Relaxed structures: Fm-3m Pt(100) on Fd-3m ZnAl2O4(100)

4 cells of Pt(100) on 1 of ZnAl2O4(100), with [01-1] along [011]; the film is strained by +2.4% and +2.4% in the plane and −4.1% along its normal. The learned potential PET-MAD placed the film on the substrate, for up to three pairs of terminations. DFT then relaxed up to 6 Å on each side of the interface, with the rest of the substrate held and the rest of the film rigid, and the same atoms of each slab alone.

The interface (Al18O36Pt24Zn9), relaxed in r2SCAN+rVV10:
87
Lattice="5.7 0 0 0 5.7 0 0 0 43.2" pbc="T T F"
O 1.256 3.025 6.741
O 4.095 4.468 7.25
Al 5.627 3.745 7.416
Zn 2.728 3.066 7.882
O 5.605 1.133 8.919
Al 4.187 5.597 8.978
O 2.794 1.261 9.062
O 0.087 4.39 9.075
Al 1.339 0.062 9.289
O 2.712 4.457 9.306
Zn 5.699 2.673 10.126
O 4.083 0.008 10.982
O 1.557 0.072 11.093
Al 2.865 1.448 11.107
Al 2.824 4.289 11.144
O 4.112 2.855 11.234
O 1.567 2.847 11.252
Zn 5.629 0.003 12.153
O 2.85 1.587 13.034
O 2.85 4.113 13.034
Al 1.425 2.85 13.149
Al 4.275 2.85 13.149
O 0 1.587 13.263
O 0 4.113 13.263
Zn 2.85 0 14.156
O 1.263 2.85 15.049
O 4.437 2.85 15.049
Al 0 1.425 15.164
Al 0 4.275 15.164
O 1.263 0 15.278
O 4.437 0 15.278
Zn 2.85 2.85 16.172
O 0 1.263 17.065
O 0 4.437 17.065
Al 1.425 0 17.179
Al 4.275 0 17.179
O 2.85 1.263 17.294
O 2.85 4.437 17.294
Zn 0 2.85 18.187
O 1.587 0 19.08
O 4.113 0 19.08
Al 2.85 1.425 19.194
Al 2.85 4.275 19.194
O 1.587 2.85 19.309
O 4.113 2.85 19.309
Zn 5.698 0.006 20.184
O 2.849 1.58 21.117
O 2.848 4.126 21.115
Al 1.442 2.844 21.21
Al 4.271 2.862 21.199
O 0.015 1.598 21.29
O 0.038 4.102 21.269
Zn 2.866 0.008 22.314
Al 5.631 1.397 23.144
O 1.221 2.851 23.147
O 4.451 2.878 23.117
Al 5.692 4.3 23.119
O 4.554 5.661 23.168
O 1.232 0.025 23.518
Zn 2.865 2.871 24.301
O 3.247 1.187 25.039
Al 1.849 0.182 25.278
O 2.357 4.215 25.54
Pt 0.65 4.04 26.93
Pt 0.703 1.288 27.043
Pt 3.751 1.363 27.044
Pt 3.755 4.127 27.092
Pt 2.171 2.728 28.948
Pt 2.176 5.569 28.923
Pt 5.016 2.743 28.994
Pt 5.032 5.572 28.992
Pt 0.754 1.309 30.843
Pt 3.596 1.319 30.861
Pt 0.75 4.16 30.86
Pt 3.571 4.179 30.873
Pt 2.171 2.743 32.726
Pt 5.021 2.743 32.726
Pt 2.171 5.593 32.726
Pt 5.021 5.593 32.726
Pt 0.748 1.318 34.608
Pt 3.598 1.318 34.608
Pt 0.748 4.168 34.608
Pt 3.598 4.168 34.608
Pt 2.175 2.745 36.443
Pt 5.025 2.745 36.443
Pt 2.175 5.595 36.443
Pt 5.025 5.595 36.443

The strained slab of Fm-3m Pt(100) alone (Pt24), relaxed in r2SCAN+rVV10:
24
Lattice="5.7 0 0 0 5.7 0 0 0 22.4" pbc="T T F"
Pt 0.754 1.338 6.554
Pt 3.604 1.338 6.554
Pt 0.754 4.187 6.554
Pt 3.604 4.187 6.554
Pt 2.179 2.762 8.398
Pt 5.029 2.762 8.398
Pt 2.179 5.612 8.397
Pt 5.029 5.612 8.398
Pt 0.753 1.337 10.267
Pt 3.603 1.337 10.267
Pt 0.753 4.187 10.267
Pt 3.603 4.187 10.267
Pt 2.178 2.762 12.141
Pt 5.028 2.762 12.141
Pt 2.178 5.612 12.141
Pt 5.028 5.612 12.141
Pt 0.755 1.337 14.023
Pt 3.605 1.337 14.023
Pt 0.755 4.187 14.023
Pt 3.605 4.187 14.023
Pt 2.182 2.764 15.858
Pt 5.032 2.764 15.858
Pt 2.182 5.614 15.858
Pt 5.032 5.614 15.858

The interface (Al18O36Pt24Zn9), relaxed in r2SCAN+rVV10:
87
Lattice="5.7 0 0 0 5.7 0 0 0 43.2" pbc="T T F"
O 1.222 3.282 6.728
O 4.199 5.044 7.22
Al 5.586 4.091 7.309
Zn 2.373 2.898 8.116
Al 4.188 5.674 8.942
O 5.65 1.139 9.023
O 2.756 1.27 9.149
O 0.074 4.367 9.084
O 2.735 4.435 9.31
Al 1.321 0.015 9.369
Zn 5.686 2.701 10.151
O 4.08 0.008 11.012
O 1.575 0.033 11.157
Al 2.866 1.433 11.175
Al 2.852 4.278 11.175
O 1.579 2.838 11.283
O 4.114 2.848 11.274
Zn 5.621 0 12.189
O 2.85 1.587 13.074
O 2.85 4.113 13.074
Al 1.425 2.85 13.188
Al 4.275 2.85 13.188
O 0 1.587 13.303
O 0 4.113 13.303
Zn 2.85 0 14.196
O 1.263 2.85 15.089
O 4.437 2.85 15.089
Al 0 1.425 15.203
Al 0 4.275 15.203
O 1.263 0 15.318
O 4.437 0 15.318
Zn 2.85 2.85 16.211
O 0 1.263 17.104
O 0 4.437 17.104
Al 1.425 0 17.218
Al 4.275 0 17.218
O 2.85 1.263 17.333
O 2.85 4.437 17.333
Zn 0 2.85 18.226
O 1.587 0 19.119
O 4.113 0 19.119
Al 2.85 1.425 19.234
Al 2.85 4.275 19.234
O 1.587 2.85 19.348
O 4.113 2.85 19.348
Zn 5.699 5.648 20.235
O 2.854 1.581 21.134
Al 4.266 2.853 21.245
O 2.852 4.117 21.15
O 0.007 1.585 21.293
Al 1.44 2.851 21.257
O 0.008 4.077 21.38
Zn 2.914 0.014 22.298
Al 5.683 1.338 23.097
O 1.269 2.767 23.171
O 4.425 2.789 23.204
Al 5.647 4.231 23.316
O 4.539 5.675 23.274
O 1.278 5.681 23.408
Zn 2.847 2.817 24.428
O 2.8 1.042 25.145
O 0.302 4.274 25.127
Al 1.653 5.418 25.205
Pt 2.957 3.887 26.905
Pt 5.67 3.688 27.01
Pt 3.15 1.093 27.099
Pt 0.205 0.964 27.154
Pt 1.572 2.463 28.979
Pt 4.416 2.483 29.02
Pt 1.586 5.257 28.967
Pt 4.407 5.279 28.994
Pt 0.167 1.008 30.883
Pt 3.003 1.017 30.882
Pt 0.149 3.867 30.892
Pt 2.983 3.875 30.879
Pt 1.578 2.434 32.749
Pt 4.428 2.434 32.749
Pt 1.578 5.284 32.749
Pt 4.428 5.284 32.749
Pt 0.155 1.009 34.632
Pt 3.006 1.009 34.632
Pt 0.155 3.859 34.632
Pt 3.006 3.859 34.632
Pt 1.582 2.436 36.467
Pt 4.432 2.436 36.467
Pt 1.582 5.286 36.467
Pt 4.432 5.286 36.467
